Relaxed point defects in V4AlC3 (P63/mmc)

Each is one defect in a periodic cell, named by the atoms that it adds and removes. Nearby atoms may have rearranged, and its site needn't be the most stable one. Unless it was free, the lattice is the bulk crystal's, which may come from another functional.

Ga in place of one C atom (Al18C53GaV72), relaxed in r2SCAN:
144
Lattice="-8.7199 0 0 4.3599 -7.5516 0 0 0 22.7133" pbc="T T T"
C -2.907 -5.035 0
C 0 -5.034 -0.002
C 2.907 -5.035 0
C -4.36 -2.517 0.002
C -1.453 -2.517 0
C 1.453 -2.517 0
C -5.813 0 0
C -2.906 0 0
Ga 0 0 0
V -1.453 -5.873 1.242
V 1.453 -5.873 1.242
V -5.818 -3.359 1.236
V -2.902 -3.359 1.236
V 0 -3.356 1.242
V -4.36 -0.833 1.236
V -4.36 -5.723 1.355
V -7.137 -0.914 1.355
V -1.583 -0.914 1.355
C -2.902 -6.71 2.475
C 0 -6.71 2.463
C 2.902 -6.71 2.475
C -4.36 -4.159 2.511
C -1.451 -4.197 2.463
C 1.451 -4.197 2.463
C -5.781 -1.696 2.511
C -2.938 -1.696 2.511
C 0 -1.683 2.475
V 0 -5.034 3.523
V 0 0 3.538
V -1.442 -7.538 3.552
V 1.442 -7.538 3.552
V -2.889 -5.032 3.552
V 2.889 -5.032 3.552
V -4.36 -2.517 3.568
V -1.447 -2.534 3.552
V 1.447 -2.534 3.552
Al -4.36 -5.875 5.698
Al -1.447 -5.87 5.701
Al 1.447 -5.87 5.701
Al -5.818 -3.359 5.706
Al -2.902 -3.359 5.706
Al 0 -3.364 5.701
Al -7.268 -0.838 5.698
Al -4.36 -0.833 5.706
Al -1.452 -0.838 5.698
V -1.454 -7.551 7.858
V 1.454 -7.551 7.858
V -2.906 -5.035 7.858
V 0 -5.034 7.86
V 2.906 -5.035 7.858
V -4.36 -2.517 7.856
V -1.452 -2.517 7.858
V 1.452 -2.517 7.858
V 0 0 7.857
C -2.907 -6.713 8.916
C 0 -6.713 8.916
C 2.907 -6.713 8.916
C -4.36 -4.196 8.915
C -1.453 -4.195 8.916
C 1.453 -4.195 8.916
C -5.813 -1.678 8.915
C -2.906 -1.678 8.915
C 0 -1.678 8.916
V -4.36 -5.874 10.127
V -1.453 -5.873 10.128
V 1.453 -5.873 10.128
V -5.813 -3.356 10.127
V -2.907 -3.356 10.127
V 0 -3.356 10.128
V -7.267 -0.839 10.127
V -4.36 -0.839 10.127
V -1.453 -0.839 10.127
C -2.907 -5.034 11.357
C 0 -5.034 11.357
C 2.907 -5.034 11.357
C -4.36 -2.517 11.356
C -1.453 -2.517 11.357
C 1.453 -2.517 11.357
C -5.813 0 11.357
C -2.907 0 11.357
C 0 0 11.357
V -2.907 -6.713 12.586
V 0 -6.712 12.587
V 2.907 -6.713 12.586
V -4.36 -4.195 12.585
V -1.453 -4.195 12.587
V 1.453 -4.195 12.587
V -5.813 -1.678 12.585
V -2.907 -1.678 12.585
V 0 -1.678 12.586
C -4.36 -5.874 13.797
C -1.453 -5.874 13.799
C 1.453 -5.874 13.799
C -5.813 -3.356 13.797
C -2.906 -3.356 13.797
C 0 -3.356 13.799
C -7.267 -0.839 13.797
C -4.36 -0.839 13.797
C -1.453 -0.839 13.797
V -5.812 -5.034 14.855
V -2.908 -5.034 14.855
V 0 -5.034 14.858
V -7.266 -2.516 14.855
V -4.36 -2.517 14.853
V -1.454 -2.516 14.855
V -5.814 -0.001 14.855
V -2.906 -0.001 14.855
V 0 0 14.856
Al -2.908 -6.713 17.016
Al 0 -6.718 17.008
Al 2.908 -6.713 17.016
Al -4.36 -4.188 17.012
Al -1.458 -4.192 17.008
Al 1.458 -4.192 17.008
Al -5.807 -1.682 17.012
Al -2.913 -1.682 17.012
Al 0 -1.677 17.016
V 0 -5.034 19.145
V -5.807 -5.017 19.162
V -2.913 -5.017 19.162
V -7.249 -2.52 19.162
V -4.36 -2.517 19.19
V -1.471 -2.52 19.162
V -5.802 -0.014 19.162
V -2.918 -0.014 19.162
V 0 0 19.176
C -4.36 -5.869 20.238
C -1.422 -5.855 20.202
C 1.422 -5.855 20.202
C 0 -3.393 20.202
C -7.262 -0.841 20.238
C -1.457 -0.841 20.238
C -5.811 -3.355 20.25
C -2.909 -3.355 20.25
C -4.36 -0.842 20.25
V -2.777 -6.637 21.358
V 2.777 -6.637 21.358
V 0 -1.828 21.358
V 0 -6.718 21.477
V -4.36 -4.195 21.472
V -1.458 -4.193 21.477
V 1.458 -4.193 21.477
V -5.813 -1.678 21.472
V -2.907 -1.678 21.472
